Relaxed structures from a DFT study of Li on Ga's site next to interstitial H in Ga2O3 (C2/m)

They can include metastable forms and reference structures, such as a clean host or a free molecule. Learned potentials proposed many of the starting structures, and made any amorphous part.

A periodic cell (Ga67HLiO102, charge -1), relaxed in DD-r2SCAN (26.5% exact exchange):
171
Lattice="-3.3153 -4.5262 -11.2031 -1.3831 -12.0698 5.6015 -10.7797 6.0349 -5.6015" pbc="T T T"
Ga -13.394 -1.498 -15.144
Ga -13.397 1.519 -15.135
O -12.966 -4.513 -13.383
O -12.964 -1.492 -13.378
O -12.951 1.528 -13.375
Ga -10.096 -3.022 -12.866
Ga -10.099 -0.008 -12.85
O -9.103 -4.531 -12.573
O -9.107 -1.515 -12.566
Ga -13.286 -6.029 -12.241
Ga -13.296 -3.006 -12.232
Ga -13.3 0.024 -12.223
O -11.41 -6.032 -11.57
O -5.338 -4.533 -11.571
O -11.417 -3.019 -11.562
O -11.42 -0.009 -11.556
O -7.382 -6.038 -10.864
O -13.45 -7.539 -10.85
O -13.459 -4.525 -10.835
O -7.376 -3.017 -10.841
O -13.461 -1.51 -10.835
Ga -11.579 -10.565 -10.166
Ga -11.58 -7.543 -10.17
Ga -5.5 -6.031 -10.169
Ga -11.582 -4.526 -10.173
Ga -11.588 -1.505 -10.166
Ga -11.607 1.52 -10.154
Ga -5.504 -3.01 -10.148
O -9.683 -7.553 -9.852
O -9.684 -4.527 -9.852
O -3.606 -6.025 -9.829
O -9.691 -1.507 -9.845
O -9.705 1.512 -9.831
Ga -8.708 -9.065 -9.551
Ga -8.707 -6.04 -9.565
Ga -8.71 -3.015 -9.555
Ga -8.712 0.006 -9.559
O -11.93 -12.069 -9.013
O -11.908 -9.056 -9.019
O -5.843 -7.54 -9.017
O -11.906 -6.034 -9.02
O -5.852 -4.53 -9.017
O -11.916 -3.018 -9.013
O -5.848 -1.506 -9.004
O -11.919 0 -9.006
O -11.947 3.04 -8.978
O -8.243 -12.07 -7.793
O -8.254 -9.057 -7.79
O -8.266 -6.048 -7.803
O -8.257 -3.023 -7.8
O -8.259 0.001 -7.801
Ga -11.477 -9.066 -7.251
Ga -11.473 -6.036 -7.252
Ga -5.394 -13.568 -7.245
Ga -5.391 -10.556 -7.244
Ga -5.398 -7.536 -7.248
Ga -5.403 -4.52 -7.243
Ga -11.473 -3.022 -7.247
Ga -5.396 -1.505 -7.222
Ga -11.469 -0.007 -7.247
Ga -11.435 3.008 -7.23
O -4.406 -12.063 -6.962
O -10.485 -10.574 -6.969
O -4.414 -9.044 -6.96
O -10.496 -7.553 -6.972
O -4.415 -6.029 -6.962
O -10.484 -4.528 -6.971
O -4.409 -3.018 -7.007
O -10.485 -1.514 -6.964
O -10.478 1.496 -6.954
O -10.482 4.531 -6.939
Ga -8.59 -13.578 -6.655
Ga -8.594 -10.565 -6.638
Ga -8.603 -7.547 -6.637
Ga -8.594 -4.532 -6.644
Ga -2.522 -2.974 -6.605
Ga -8.586 -1.511 -6.641
Ga -8.581 1.509 -6.643
O -6.724 -13.579 -5.958
O -6.724 -10.56 -5.958
O -6.727 -7.554 -5.961
O -6.75 -4.57 -5.983
O -6.752 -1.51 -5.979
O -6.741 1.551 -5.982
O -12.775 -9.089 -5.946
O -12.771 -5.999 -5.947
O -8.762 -3.031 -5.251
O -2.623 -1.508 -5.322
O -8.762 -12.07 -5.244
O -8.771 -9.057 -5.242
O -8.778 -6.057 -5.248
O -2.684 -4.532 -5.226
O -8.756 0.012 -5.25
O -8.766 3.037 -5.243
Ga -6.889 -9.053 -4.56
Ga -13.01 -7.541 -4.594
Ga -6.892 -6.031 -4.564
Ga -6.884 3.009 -4.56
Ga -6.891 -12.07 -4.549
Ga -6.88 -3.018 -4.546
Ga -6.876 -0.005 -4.545
O -4.992 -15.086 -4.255
O -4.993 -12.066 -4.255
O -5.08 -3.054 -4.27
O -5.076 0.029 -4.27
O -4.99 -9.053 -4.231
O -11.1 -7.539 -4.237
O -5.001 -6.033 -4.225
O -11.08 -4.521 -4.222
O -11.061 -1.502 -4.235
Li -4.153 -1.513 -4.171
O -11.064 1.517 -4.233
Ga -4.007 -13.575 -3.962
Ga -10.108 -9.043 -3.96
Ga -10.101 -6.037 -3.954
Ga -4.059 -4.46 -3.961
Ga -10.077 -3.017 -3.953
Ga -10.069 0.007 -3.951
Ga -4.005 -10.563 -3.934
Ga -4.014 -7.532 -3.946
O -7.231 -10.556 -3.408
O -7.234 -7.548 -3.41
O -7.3 -4.552 -3.404
O -7.327 -1.51 -3.406
O -7.299 1.53 -3.402
H -2.698 -1.516 -2.611
O -3.51 -13.578 -2.228
O -3.55 -10.577 -2.175
O -9.658 -9.043 -2.197
O -3.549 -7.557 -2.185
O -9.655 -6.036 -2.187
O -3.558 -4.532 -2.19
O -9.641 -3.013 -2.187
O -3.564 -1.513 -2.202
O -3.556 1.507 -2.193
Ga -6.772 -7.542 -1.65
Ga -6.775 -4.526 -1.667
Ga -6.775 -1.51 -1.683
Ga -6.775 -10.56 -1.64
O -5.787 -12.066 -1.402
O -5.788 -9.049 -1.361
O -5.788 -6.032 -1.362
O -11.862 -4.507 -1.353
O -5.787 -3.015 -1.37
Ga -3.9 -12.11 -1.004
Ga -3.893 -9.072 -1.024
Ga -9.969 -7.542 -1.029
Ga -3.889 -6.046 -1.049
Ga -9.965 -4.52 -1.037
Ga -3.907 -3.058 -1.022
Ga -3.907 0.034 -1.025
O -2.015 -9.043 -0.353
O -8.101 -7.533 -0.361
O -2.016 -6.031 -0.355
O -8.096 -4.525 -0.363
O -2.018 -3.012 -0.365
O -4.06 -10.554 0.373
O -4.055 -7.541 0.361
O -10.141 -6.024 0.368
O -4.056 -4.529 0.367
Ga -2.201 -10.569 1.049
Ga -2.179 -7.546 1.039
Ga -2.178 -4.528 1.044
O -6.378 -9.064 1.374
O -6.367 -6.049 1.363
Ga -5.435 -10.636 1.637
Ga -5.387 -7.568 1.646
O -2.548 -12.086 2.225
O -2.521 -9.048 2.196
O -2.522 -6.033 2.194
Ga -2.042 -12.053 3.974

A periodic cell (Ga67HLiO102, charge +1, net moment 2 μB), relaxed in r2SCAN:
171
Lattice="-3.3555 -4.5596 -11.2827 -1.3864 -12.1589 5.6413 -10.8701 6.0794 -5.6413" pbc="T T T"
Ga -13.487 1.521 -15.309
O -13.063 -4.558 -13.491
O -13.074 -1.508 -13.508
O -13.099 1.522 -13.527
Ga -10.183 -3.048 -12.943
Ga -10.18 -0.002 -12.947
O -9.181 -4.561 -12.662
O -9.192 -1.523 -12.673
Ga -13.411 -6.072 -12.326
Ga -13.415 -3.036 -12.337
Ga -13.411 0 -12.337
O -11.529 0.012 -11.656
O -11.515 -6.073 -11.641
O -5.472 -4.557 -11.577
O -11.528 -3.033 -11.648
O -13.538 -7.582 -10.911
O -7.489 -6.109 -10.933
O -13.578 -4.558 -10.924
O -7.494 -3.005 -10.932
O -13.577 -1.516 -10.935
Ga -5.589 -6.036 -10.286
Ga -5.593 -3.078 -10.286
Ga -11.647 -10.639 -10.217
Ga -11.669 -7.588 -10.222
Ga -11.694 -4.557 -10.239
Ga -11.698 -1.518 -10.24
Ga -11.687 1.512 -10.238
O -3.587 -6.085 -10.107
O -9.777 -7.605 -9.894
O -9.791 -4.555 -9.898
O -9.797 -1.504 -9.909
O -9.781 1.526 -9.912
Ga -8.765 -9.115 -9.618
Ga -8.799 -6.076 -9.616
Ga -8.81 -3.027 -9.621
Ga -8.786 0.004 -9.628
O -12.034 -12.158 -9.078
O -12.03 -9.118 -9.073
O -5.865 -7.564 -9.101
O -12.035 -6.074 -9.065
O -5.871 -4.557 -9.052
O -12.048 -3.038 -9.08
O -5.871 -1.551 -9.103
O -12.053 0.005 -9.083
O -12.025 3.051 -9.076
O -8.314 -0.003 -7.855
O -8.308 -12.164 -7.847
O -8.311 -9.115 -7.842
O -8.333 -6.078 -7.842
O -8.331 -3.043 -7.849
Ga -5.468 -13.665 -7.294
Ga -5.442 -10.631 -7.302
Ga -11.558 -9.123 -7.306
Ga -5.447 -7.591 -7.314
Ga -11.57 -6.079 -7.295
Ga -5.444 -4.558 -7.281
Ga -11.572 -3.038 -7.312
Ga -5.458 -1.526 -7.318
Ga -11.571 0 -7.312
Ga -11.594 3.031 -7.302
O -4.454 -12.154 -7.017
O -10.572 -10.642 -7.016
O -4.453 -9.11 -7.021
O -10.588 -7.599 -6.974
O -4.441 -6.077 -7.035
O -10.594 -4.557 -6.974
O -4.445 -3.034 -7.034
O -10.583 -1.52 -7.019
O -10.579 1.52 -7.027
O -10.547 4.519 -6.86
Ga -8.677 -13.686 -6.697
Ga -8.662 -10.643 -6.688
Ga -8.668 -7.6 -6.683
Ga -8.675 -4.56 -6.689
Ga -2.549 -3.046 -6.696
Ga -8.674 -1.522 -6.696
Ga -8.667 1.513 -6.694
O -6.797 -13.676 -6.011
O -6.779 -10.636 -5.998
O -12.912 -9.121 -6.011
O -6.779 -7.594 -6.003
O -12.904 -6.088 -5.974
O -6.791 -4.566 -5.993
O -6.79 -1.534 -6.009
O -6.779 1.514 -6.006
O -8.836 -12.154 -5.284
O -8.838 -9.112 -5.278
O -8.847 -6.084 -5.269
O -2.705 -4.549 -5.296
O -8.85 -3.051 -5.278
O -2.711 -1.513 -5.272
O -8.841 -0.005 -5.289
O -8.8 3.025 -5.279
Ga -6.948 -12.168 -4.598
Ga -6.944 -9.124 -4.595
Ga -13.07 -7.629 -4.633
Ga -6.948 -6.086 -4.593
Ga -6.967 -3.051 -4.592
Ga -6.964 -0.007 -4.602
Ga -6.937 3.03 -4.584
O -4.973 -15.189 -4.459
O -5.031 -12.157 -4.273
O -5.034 -9.12 -4.262
O -5.033 -6.084 -4.275
O -5.053 -3.065 -4.287
O -11.167 -1.527 -4.266
O -5.057 -0.006 -4.291
O -11.159 1.517 -4.283
O -11.194 -7.594 -4.183
O -11.197 -4.573 -4.179
Ga -4.018 -13.656 -3.989
Ga -4.041 -10.636 -3.974
Ga -10.17 -9.12 -3.979
Ga -4.039 -7.602 -3.983
Ga -10.167 -6.082 -3.962
Ga -4.039 -4.569 -3.984
Ga -10.178 -3.044 -3.974
Ga -4.095 -1.54 -4.001
Ga -10.175 -0.007 -3.982
Ga -10.15 3.018 -3.999
O -7.299 -10.645 -3.439
O -7.296 -7.604 -3.432
O -7.31 -4.572 -3.429
O -7.303 -1.527 -3.438
O -7.294 1.512 -3.435
O -3.586 -13.688 -2.211
O -3.568 -10.65 -2.197
O -9.709 -9.113 -2.204
O -3.566 -7.602 -2.209
O -9.73 -6.079 -2.182
O -3.567 -4.554 -2.215
O -9.714 -3.045 -2.198
O -3.559 -1.501 -2.244
O -3.561 1.501 -2.237
Ga -6.833 -10.646 -1.668
Ga -6.796 -7.606 -1.668
Ga -6.799 -4.562 -1.669
Ga -6.827 -1.515 -1.664
O -5.843 -12.169 -1.383
O -5.824 -9.135 -1.374
O -5.813 -6.083 -1.378
O -5.826 -3.034 -1.394
O -11.934 -4.515 -1.211
Ga -3.922 -9.119 -1.054
Ga -3.908 -6.075 -1.051
Ga -3.927 -3.03 -1.06
Ga -3.943 -12.164 -1.044
Ga -9.977 -7.607 -1.018
Ga -9.977 -4.551 -1.014
Ga -3.912 0 -1.03
O -2.035 -9.127 -0.356
O -8.127 -7.601 -0.358
O -2.033 -6.08 -0.361
O -8.126 -4.556 -0.354
O -2.052 -3.039 -0.376
O -4.093 -10.66 0.377
O -4.079 -7.612 0.36
O -10.16 -6.078 0.36
O -4.085 -4.559 0.355
Ga -2.203 -10.612 1.015
Ga -2.202 -4.545 1.043
Ga -2.202 -7.587 1.052
O -6.424 -9.105 1.367
O -6.398 -6.078 1.379
Ga -5.474 -10.635 1.646
Ga -5.411 -7.598 1.665
O -2.538 -9.13 2.215
O -2.554 -6.068 2.205
O -2.532 -12.164 2.258
H -3.448 -12.172 2.572
Li -2.063 -12.156 4.171

A periodic cell (Ga67HLiO102, net moment 1 μB), relaxed in r2SCAN:
171
Lattice="-3.3555 -4.5596 -11.2827 -1.3864 -12.1589 5.6413 -10.8701 6.0794 -5.6413" pbc="T T T"
Ga -13.513 -1.513 -15.253
Ga -13.515 1.527 -15.246
O -13.063 -4.555 -13.483
O -13.071 -1.507 -13.476
O -13.098 1.55 -13.461
Ga -10.191 -3.04 -12.955
Ga -10.184 -0.007 -12.942
O -9.19 -4.564 -12.664
O -9.19 -1.526 -12.652
Ga -13.408 -6.076 -12.33
Ga -13.41 -3.035 -12.324
Ga -13.413 0.012 -12.32
O -11.511 -6.083 -11.651
O -5.393 -4.571 -11.647
O -11.52 -3.042 -11.639
O -11.52 -0.004 -11.639
O -13.568 -7.598 -10.93
O -7.45 -6.079 -10.943
O -13.576 -4.563 -10.918
O -7.448 -3.043 -10.912
O -13.579 -1.52 -10.918
Ga -11.678 -10.641 -10.233
Ga -11.682 -7.599 -10.239
Ga -5.545 -6.075 -10.238
Ga -11.687 -4.559 -10.24
Ga -5.561 -3.034 -10.229
Ga -11.69 -1.517 -10.236
Ga -11.678 1.527 -10.227
O -9.761 -7.607 -9.95
O -3.641 -6.072 -9.897
O -9.776 -4.562 -9.918
O -9.781 -1.516 -9.907
O -9.776 1.521 -9.895
Ga -8.783 -9.129 -9.615
Ga -8.787 -6.083 -9.629
Ga -8.796 -3.038 -9.617
Ga -8.782 0.001 -9.621
O -12.049 -12.151 -9.071
O -12.016 -9.121 -9.08
O -5.907 -7.593 -9.084
O -12.024 -6.083 -9.084
O -5.902 -4.555 -9.069
O -12.039 -3.04 -9.078
O -5.895 -1.534 -9.05
O -12.04 0.005 -9.074
O -12.051 3.056 -9.043
O -8.324 -6.088 -7.856
O -8.313 -0.002 -7.851
O -8.301 -12.162 -7.844
O -8.314 -9.12 -7.846
O -8.332 -3.045 -7.848
Ga -5.449 -13.669 -7.296
Ga -5.443 -10.637 -7.3
Ga -11.552 -9.133 -7.305
Ga -5.444 -7.6 -7.305
Ga -11.579 -6.082 -7.305
Ga -5.472 -4.575 -7.291
Ga -11.586 -3.043 -7.301
Ga -5.466 -1.506 -7.264
Ga -11.574 -0.003 -7.303
Ga -11.518 3.03 -7.286
O -4.449 -12.155 -7.017
O -10.562 -10.654 -7.017
O -4.451 -9.116 -7.015
O -10.576 -7.601 -7.028
O -4.46 -6.077 -7.005
O -10.589 -4.561 -7.023
O -10.589 -1.523 -7.017
O -10.562 1.503 -7.006
O -10.562 4.567 -6.991
O -4.507 -3.049 -6.836
Ga -8.664 -13.679 -6.699
Ga -8.658 -10.644 -6.686
Ga -8.671 -7.603 -6.684
Ga -8.694 -4.571 -6.7
Ga -8.685 -1.515 -6.696
Ga -8.651 1.522 -6.69
Ga -2.51 -2.995 -6.643
O -6.781 -13.686 -5.988
O -6.78 -10.638 -5.996
O -12.864 -9.16 -5.99
O -6.781 -7.601 -6
O -12.883 -6.052 -5.986
O -6.82 -4.583 -6.01
O -6.826 -1.542 -6.007
O -6.799 1.554 -6.016
O -2.643 -1.527 -5.351
O -8.827 -12.167 -5.276
O -8.836 -9.119 -5.282
O -8.849 -6.089 -5.281
O -2.69 -4.565 -5.267
O -8.88 -3.056 -5.289
O -8.829 0.002 -5.283
O -8.836 3.057 -5.283
Ga -6.946 -12.161 -4.575
Ga -6.945 -9.124 -4.589
Ga -13.104 -7.597 -4.618
Ga -6.948 -6.085 -4.599
Ga -7.028 -3.038 -4.623
Ga -6.932 0.011 -4.576
Ga -6.946 3.037 -4.585
O -5.072 -3.084 -4.412
O -5.036 -12.159 -4.283
O -5.034 -9.129 -4.262
O -11.184 -7.599 -4.264
O -5.032 -6.083 -4.261
O -11.17 -1.506 -4.265
O -5.117 0.023 -4.299
O -11.156 1.528 -4.264
O -5.046 -15.202 -4.243
O -11.189 -4.565 -4.245
Li -4.121 -1.466 -4.175
Ga -4.043 -13.678 -3.994
Ga -4.039 -10.648 -3.96
Ga -10.177 -9.11 -3.983
Ga -4.045 -7.608 -3.973
Ga -10.188 -6.083 -3.98
Ga -4.019 -4.569 -3.984
Ga -10.205 -3.04 -3.973
Ga -10.158 0.006 -3.978
O -7.3 -10.638 -3.43
O -7.293 -7.599 -3.434
O -7.289 -4.558 -3.443
O -7.34 -1.543 -3.443
O -7.367 1.541 -3.422
H -2.691 -1.523 -2.582
O -3.568 -13.689 -2.237
O -3.577 -10.661 -2.188
O -9.714 -9.109 -2.21
O -3.574 -7.61 -2.2
O -9.708 -6.073 -2.206
O -3.59 -4.552 -2.21
O -9.706 -3.036 -2.209
O -3.596 -1.53 -2.239
O -3.58 1.516 -2.205
Ga -6.83 -10.636 -1.651
Ga -6.825 -7.598 -1.66
Ga -6.822 -4.556 -1.67
Ga -6.834 -1.516 -1.689
O -5.803 -3.029 -1.461
O -5.841 -12.16 -1.401
O -5.835 -9.117 -1.37
O -5.832 -6.075 -1.376
O -11.956 -4.539 -1.35
Ga -3.935 -12.198 -1.007
Ga -3.928 -9.142 -1.033
Ga -10.038 -7.594 -1.04
Ga -3.926 -6.096 -1.047
Ga -10.041 -4.552 -1.046
Ga -3.926 -3.068 -1.009
Ga -3.942 0.037 -1.03
O -8.161 -7.585 -0.357
O -2.042 -6.066 -0.361
O -8.151 -4.551 -0.367
O -2.027 -3.03 -0.371
O -2.041 -9.112 -0.349
O -4.1 -10.639 0.377
O -4.092 -7.596 0.362
O -10.214 -6.063 0.368
O -4.089 -4.555 0.359
Ga -2.232 -10.651 1.062
Ga -2.209 -7.601 1.052
Ga -2.191 -4.562 1.053
O -6.431 -9.124 1.391
O -6.412 -6.09 1.376
Ga -5.486 -10.706 1.655
Ga -5.428 -7.621 1.667
O -2.579 -12.183 2.247
O -2.552 -9.118 2.215
O -2.557 -6.074 2.208
Ga -2.047 -12.142 4.003

A periodic cell (Ga67HLiO102, charge -1), relaxed in r2SCAN:
171
Lattice="-3.3555 -4.5596 -11.2827 -1.3864 -12.1589 5.6413 -10.8701 6.0794 -5.6413" pbc="T T T"
Ga -13.517 -1.509 -15.249
Ga -13.52 1.53 -15.24
O -13.074 -4.547 -13.478
O -13.073 -1.503 -13.472
O -13.06 1.54 -13.469
Ga -10.191 -3.044 -12.96
Ga -10.194 -0.008 -12.943
O -9.19 -4.565 -12.664
O -9.194 -1.526 -12.657
Ga -13.405 -6.074 -12.329
Ga -13.415 -3.028 -12.32
Ga -13.42 0.025 -12.311
O -5.394 -4.568 -11.653
O -11.512 -6.076 -11.65
O -11.52 -3.041 -11.642
O -11.524 -0.008 -11.635
O -13.568 -7.594 -10.93
O -7.454 -6.083 -10.944
O -13.577 -4.558 -10.915
O -7.448 -3.039 -10.921
O -13.58 -1.521 -10.914
Ga -11.682 -10.642 -10.237
Ga -11.682 -7.598 -10.241
Ga -5.555 -6.075 -10.241
Ga -11.684 -4.559 -10.244
Ga -5.56 -3.033 -10.22
Ga -11.69 -1.516 -10.237
Ga -11.711 1.531 -10.225
O -9.77 -7.609 -9.92
O -3.647 -6.07 -9.897
O -9.772 -4.56 -9.92
O -9.778 -1.518 -9.913
O -9.793 1.523 -9.897
Ga -8.787 -9.131 -9.616
Ga -8.787 -6.084 -9.631
Ga -8.79 -3.037 -9.62
Ga -8.792 0.007 -9.624
O -12.044 -12.156 -9.076
O -12.021 -9.122 -9.083
O -5.909 -7.595 -9.082
O -12.019 -6.078 -9.084
O -5.918 -4.563 -9.082
O -12.029 -3.04 -9.077
O -5.913 -1.518 -9.069
O -12.032 0 -9.07
O -12.06 3.064 -9.041
O -8.33 -6.093 -7.858
O -8.321 -3.045 -7.854
O -8.322 0.001 -7.856
O -8.307 -12.159 -7.849
O -8.319 -9.124 -7.845
Ga -5.445 -13.667 -7.299
Ga -5.442 -10.633 -7.298
Ga -11.575 -9.133 -7.304
Ga -5.449 -7.591 -7.302
Ga -11.57 -6.08 -7.305
Ga -5.454 -4.553 -7.298
Ga -11.571 -3.044 -7.301
Ga -5.448 -1.517 -7.277
Ga -11.566 -0.008 -7.301
Ga -11.531 3.03 -7.285
O -4.452 -3.04 -7.06
O -4.449 -12.151 -7.015
O -10.575 -10.652 -7.021
O -4.457 -9.11 -7.012
O -10.586 -7.608 -7.024
O -4.458 -6.074 -7.013
O -10.574 -4.56 -7.023
O -10.574 -1.525 -7.015
O -10.567 1.506 -7.005
O -10.571 4.564 -6.99
Ga -8.666 -13.679 -6.704
Ga -8.669 -10.644 -6.686
Ga -8.678 -7.603 -6.686
Ga -8.668 -4.565 -6.693
Ga -2.55 -2.995 -6.653
Ga -8.659 -1.522 -6.688
Ga -8.654 1.52 -6.691
O -6.783 -13.68 -5.998
O -6.783 -10.638 -5.999
O -12.88 -9.156 -5.986
O -6.787 -7.61 -6.001
O -12.876 -6.043 -5.987
O -6.809 -4.603 -6.023
O -6.809 -1.521 -6.018
O -6.799 1.562 -6.022
O -2.654 -1.519 -5.359
O -8.838 -12.159 -5.284
O -8.846 -9.124 -5.282
O -8.853 -6.101 -5.287
O -2.713 -4.565 -5.265
O -8.836 -3.053 -5.29
O -8.829 0.012 -5.289
O -8.84 3.058 -5.283
Ga -6.95 -12.159 -4.581
Ga -6.948 -9.121 -4.591
Ga -13.116 -7.596 -4.627
Ga -6.951 -6.078 -4.595
Ga -6.935 -3.042 -4.578
Ga -6.931 -0.003 -4.576
Ga -6.943 3.033 -4.591
O -5.036 -15.198 -4.285
O -5.037 -12.156 -4.284
O -5.034 -9.121 -4.26
O -11.191 -7.595 -4.264
O -5.046 -6.08 -4.253
O -5.121 -3.072 -4.299
O -11.151 -1.513 -4.264
O -5.117 0.025 -4.298
O -11.155 1.528 -4.261
O -11.171 -4.554 -4.25
Li -4.183 -1.524 -4.191
Ga -4.043 -13.676 -3.988
Ga -4.042 -10.642 -3.959
Ga -10.191 -9.11 -3.986
Ga -4.051 -7.589 -3.972
Ga -10.185 -6.082 -3.98
Ga -4.101 -4.494 -3.988
Ga -10.159 -3.039 -3.98
Ga -10.151 0.007 -3.977
O -7.301 -10.635 -3.433
O -7.304 -7.605 -3.434
O -7.369 -4.587 -3.428
O -7.394 -1.521 -3.432
O -7.368 1.542 -3.426
H -2.709 -1.528 -2.606
O -3.531 -13.678 -2.244
O -3.572 -10.656 -2.189
O -9.726 -9.11 -2.212
O -3.571 -7.613 -2.2
O -9.723 -6.08 -2.202
O -3.582 -4.565 -2.206
O -9.709 -3.035 -2.202
O -3.598 -1.525 -2.227
O -3.58 1.518 -2.21
Ga -6.829 -10.639 -1.654
Ga -6.826 -7.599 -1.664
Ga -6.829 -4.56 -1.682
Ga -6.83 -1.521 -1.699
O -5.833 -12.156 -1.415
O -5.834 -9.117 -1.373
O -5.835 -6.077 -1.373
O -11.955 -4.539 -1.366
O -5.834 -3.036 -1.382
Ga -3.921 -6.09 -1.059
Ga -3.931 -12.2 -1.012
Ga -3.925 -9.139 -1.033
Ga -10.047 -7.597 -1.038
Ga -10.042 -4.553 -1.046
Ga -3.939 -3.079 -1.031
Ga -3.939 0.034 -1.034
O -2.031 -9.111 -0.353
O -8.163 -7.588 -0.36
O -2.032 -6.075 -0.356
O -8.157 -4.558 -0.363
O -2.033 -3.034 -0.367
O -4.092 -10.633 0.374
O -4.086 -7.597 0.361
O -10.219 -6.068 0.368
O -4.087 -4.562 0.367
Ga -2.194 -7.601 1.048
Ga -2.218 -10.647 1.058
Ga -2.193 -4.561 1.053
O -6.427 -9.128 1.386
O -6.415 -6.093 1.375
Ga -5.48 -10.714 1.649
Ga -5.426 -7.622 1.66
O -2.574 -12.176 2.24
O -2.547 -9.115 2.211
O -2.547 -6.078 2.208
Ga -2.051 -12.141 3.999
